Relaxed surfaces of NbPO5 (P42/m)

Miller indices refer to the conventional cell with roughly a = 4.3 Å, c = 16.0 Å. A slab's termination, or an adsorbate's site, needn't be the most stable one. Unless it was free, the lattice is the bulk crystal's, which may come from another functional.

A (001) slab (8 Nb, 40 O and 8 P atoms), relaxed in r2SCAN:
56
Lattice="4.3246 0 0 0 8.6493 0 0 0 30.6803" pbc="T T F"
O 3.349 5.491 7.067
O 0.976 7.483 7.067
P 0 6.487 7.658
O 1.24 1.274 8.375
O 3.084 3.051 8.375
O 0.901 5.603 8.585
O 3.423 7.371 8.585
Nb 2.559 4.539 8.941
Nb 1.766 8.435 8.941
O 3.033 0.561 10.425
O 1.292 3.763 10.425
O 3.519 5.115 10.522
O 0.806 7.859 10.522
P 0.263 4.37 11.364
P 4.062 8.604 11.364
O 0.488 0.997 12.198
O 3.837 3.327 12.198
O 0.857 5.435 12.304
O 3.468 7.539 12.304
Nb 0 2.162 13.756
Nb 0 6.487 13.753
O 2.926 0.906 14.117
O 1.399 3.419 14.117
O 2.952 5.234 14.128
O 1.373 7.739 14.128
P 2.162 0 15.34
O 0.883 1.129 15.318
O 3.442 3.195 15.318
P 2.162 4.325 15.34
O 0.883 5.454 15.362
O 3.442 7.52 15.362
O 2.952 0.91 16.552
O 1.373 3.415 16.552
O 2.926 5.231 16.563
O 1.399 7.743 16.563
Nb 0 2.162 16.927
Nb 0 6.487 16.924
O 0.857 1.111 18.377
O 3.468 3.214 18.377
O 0.488 5.322 18.482
O 3.837 7.652 18.482
P 0.263 0.046 19.316
P 4.062 4.279 19.316
O 3.519 0.79 20.158
O 0.806 3.534 20.158
O 3.033 4.886 20.256
O 1.292 8.088 20.256
Nb 2.559 0.215 21.739
Nb 1.766 4.11 21.739
O 0.901 1.278 22.095
O 3.423 3.046 22.095
O 1.24 5.598 22.305
O 3.084 7.376 22.305
P 0 2.162 23.022
O 3.349 1.166 23.613
O 0.976 3.159 23.613

A (001) slab (4 Nb, 20 O and 4 P atoms), relaxed in r2SCAN with the first 11 atoms held:
28
Lattice="4.3246 0 0 0 4.3246 0 0 0 29.461" pbc="T T F"
O 3.277 0.687 12.252
O 1.048 3.637 12.252
Nb 2.162 0 13.756
O 0.912 1.387 14.121
O 3.413 2.937 14.121
O 3.201 0.882 15.34
P 0 2.162 15.34
O 1.124 3.442 15.34
O 0.912 1.387 16.56
O 3.413 2.937 16.56
Nb 2.162 0 16.925
O 1.098 0.911 7.345
O 3.227 3.414 7.345
P 2.162 0 7.923
O 2.908 0.967 8.885
O 1.417 3.358 8.885
Nb 0 2.162 9.006
O 0.683 1.045 10.472
O 3.641 3.279 10.472
P 0 0 11.395
O 3.296 0.706 18.369
O 1.029 3.618 18.369
P 0 0 19.294
O 0.768 0.994 20.154
O 3.556 3.331 20.154
Nb 0 2.162 21.652
O 3.225 1.226 22.606
O 1.1 3.099 22.606

A (112) slab (16 Nb, 80 O and 16 P atoms), relaxed in r2SCAN with the first 48 atoms held:
112
Lattice="6.116 0 0 0 17.036 0 0 0 26.5149" pbc="T T F"
O 1.432 14.76 11.155
Nb 4.587 3.197 11.262
O 2.722 3.572 11.302
O 1.227 8.198 11.274
Nb 4.587 11.715 11.262
O 0.336 3.503 11.483
O 4.889 8.015 11.75
O 3.229 13.233 11.727
P 3.058 0.417 11.83
P 1.529 4.676 11.83
P 0 8.935 11.83
P 1.529 13.194 11.83
O 4.285 1.336 11.911
O 5.945 13.154 11.934
O 2.722 5.849 12.178
O 1.831 1.153 12.387
O 0.336 5.779 12.359
Nb 4.587 6.154 12.399
Nb 4.587 14.672 12.399
O 1.626 11.627 12.506
O 3.313 16.184 12.657
O 4.476 4.188 13.098
O 4.49 11.386 13.133
O 5.861 15.967 13.221
O 0.255 9.322 13.294
O 1.64 4.065 13.417
O 1.626 13.903 13.381
O 2.803 9.105 13.858
O 4.49 13.662 14.009
Nb 1.529 2.099 14.116
O 4.285 7.1 14.128
Nb 1.529 10.617 14.116
O 5.78 2.475 14.156
O 3.394 2.405 14.337
O 1.831 6.917 14.604
O 0.171 12.136 14.581
P 4.587 3.578 14.685
P 3.058 7.837 14.685
P 4.587 12.096 14.685
P 0 16.355 14.685
O 1.227 0.238 14.765
O 2.887 12.056 14.788
O 5.78 4.751 15.032
O 4.889 0.055 15.241
O 3.394 4.681 15.213
Nb 1.529 5.057 15.253
Nb 1.529 13.575 15.253
O 4.684 10.53 15.36
O 1.65 5.043 6.787
O 4.998 0.764 7.621
O 5.281 13.651 7.669
O 0.727 2.524 7.847
O 4.467 10.701 8.048
O 1.91 11.122 8.057
Nb 1.244 4.307 8.239
O 5.459 4.994 8.172
O 1.618 13.934 8.378
P 5.924 1.416 8.535
O 0.558 7.383 8.503
Nb 0.585 12.511 8.578
O 3.48 15.22 8.565
O 3.225 4.043 8.724
O 3.504 6.525 8.727
P 3.166 10.433 8.693
O 2.756 8.964 8.893
O 5.993 15.499 8.92
P 4.193 5.193 8.951
P 4.777 14.504 8.958
O 0.895 0.563 9.261
Nb 1.682 15.695 9.473
O 5.142 2.297 9.635
Nb 1.858 7.369 9.571
O 4.905 12.924 9.688
O 1.407 5.391 10.192
O 3.252 10.862 10.237
O 1.283 12.438 10.326
O 2.877 17.024 10.401
O 4.635 5.186 10.489
O 4.635 15.023 10.608
O 5.801 10.171 10.974
O 0.315 15.118 15.541
O 1.481 10.266 15.907
O 1.481 3.068 16.026
O 3.239 8.265 16.114
O 4.833 12.852 16.189
O 4.709 2.862 16.323
O 2.864 14.427 16.278
O 1.211 12.365 16.827
Nb 4.258 0.884 16.944
O 0.974 5.956 16.88
Nb 4.434 9.595 17.042
O 5.221 7.69 17.254
P 1.923 3.06 17.564
O 0.123 9.79 17.595
P 1.339 10.785 17.556
O 3.36 16.326 17.622
O 2.612 1.728 17.787
O 2.891 4.211 17.791
P 2.95 14.856 17.821
O 2.636 10.07 17.95
Nb 5.531 12.779 17.937
O 5.558 0.871 18.012
P 0.192 6.838 17.98
O 4.498 11.355 18.137
O 0.657 3.259 18.342
Nb 4.872 3.947 18.276
O 4.206 14.168 18.458
O 1.649 14.589 18.467
O 5.389 5.729 18.668
O 0.835 11.639 18.846
O 1.118 7.49 18.894
O 4.466 3.21 19.728

A (103) slab (16 Nb, 80 O and 16 P atoms), relaxed in r2SCAN:
112
Lattice="4.3246 0 0 0 20.5218 0 0 0 28.7911" pbc="T T F"
O 2.475 19.648 6.79
O 0.479 9.171 7.39
O 1.475 17.569 8.121
O 1.108 6.539 8.264
O 3.451 3.164 8.364
Nb 2.633 19.164 8.39
O 3.206 13.276 8.579
Nb 0.373 8.233 8.793
O 3.871 0.079 8.882
O 3.311 10.739 8.953
O 2.869 7.635 9.142
P 3.94 12.036 9.055
O 0.869 15.36 9.065
O 3.7 17.591 9.171
P 0.72 16.891 9.258
O 1.451 4.601 9.394
P 2.027 6.084 9.523
O 0.983 12.339 9.544
Nb 4.197 3.521 9.836
O 0.952 1.819 9.956
O 1.562 19.881 9.967
P 0.443 0.402 10.083
Nb 2.129 14.081 10.129
O 3.423 5.544 10.172
O 0.715 9.356 10.494
O 3.053 15.582 10.499
O 1.207 17.196 10.713
O 1.311 6.709 10.777
O 2.953 3.125 11.347
O 3.349 13.207 11.328
O 3.976 0.277 11.411
O 1.023 14.568 11.705
P 0.018 9.257 11.835
O 3.286 10.394 11.939
O 0.913 4.322 12.018
Nb 4.279 5.952 12.069
O 3.659 7.92 12.076
Nb 2.282 16.343 12.152
O 0.926 12.278 12.511
O 3.373 17.902 12.46
O 1.381 1.994 12.667
P 0.006 13.649 12.742
P 2.181 3.459 12.756
O 2.906 5.028 12.863
O 1.036 9.53 12.979
O 3.398 15.098 12.953
Nb 4.28 0.893 13.3
O 0.749 19.517 13.342
Nb 2.166 11.075 13.377
O 1.083 17.027 13.546
P 0.069 18.193 13.596
O 3.463 2.789 13.671
O 3.226 12.863 13.714
O 0.67 6.507 13.864
O 0.942 14.144 14.07
O 1.411 3.789 14.326
O 2.914 0.329 14.465
O 3.383 10.496 14.721
O 3.655 18.133 14.927
O 0.862 1.328 15.12
O 1.099 11.776 15.077
P 4.255 6.447 15.195
O 3.242 7.612 15.245
O 3.575 5.123 15.45
Nb 2.159 13.564 15.414
Nb 0.045 3.224 15.492
O 0.927 9.542 15.838
O 3.289 15.109 15.812
O 1.418 19.611 15.929
P 2.143 0.659 16.035
P 4.319 10.991 16.049
O 2.943 2.123 16.124
O 0.952 6.737 16.331
O 3.398 12.361 16.28
Nb 2.043 8.296 16.639
O 0.665 16.72 16.715
Nb 0.046 18.688 16.722
O 3.411 20.318 16.773
O 1.039 14.245 16.852
P 4.307 15.382 16.956
O 3.302 10.071 17.086
O 1.371 0.992 17.444
O 0.348 3.84 17.38
O 0.976 11.432 17.463
O 3.014 17.93 18.014
O 3.118 7.444 18.078
O 1.272 9.057 18.293
O 3.609 15.284 18.297
O 0.902 19.096 18.619
P 3.882 3.716 18.708
Nb 2.196 10.559 18.663
O 3.373 2.299 18.835
O 2.763 4.758 18.824
Nb 0.128 0.597 18.956
O 3.341 12.3 19.247
P 2.298 18.555 19.268
O 2.873 20.038 19.398
P 3.605 7.749 19.533
O 0.625 7.048 19.62
O 1.456 17.004 19.649
O 3.455 9.28 19.726
P 0.385 12.603 19.736
O 1.014 13.9 19.838
O 0.454 4.039 19.909
Nb 3.952 16.406 19.998
O 1.118 11.363 20.213
O 0.874 0.953 20.428
Nb 1.692 5.475 20.401
O 3.217 18.1 20.527
O 2.85 7.07 20.671
O 3.846 15.469 21.401
O 1.85 4.991 22.001
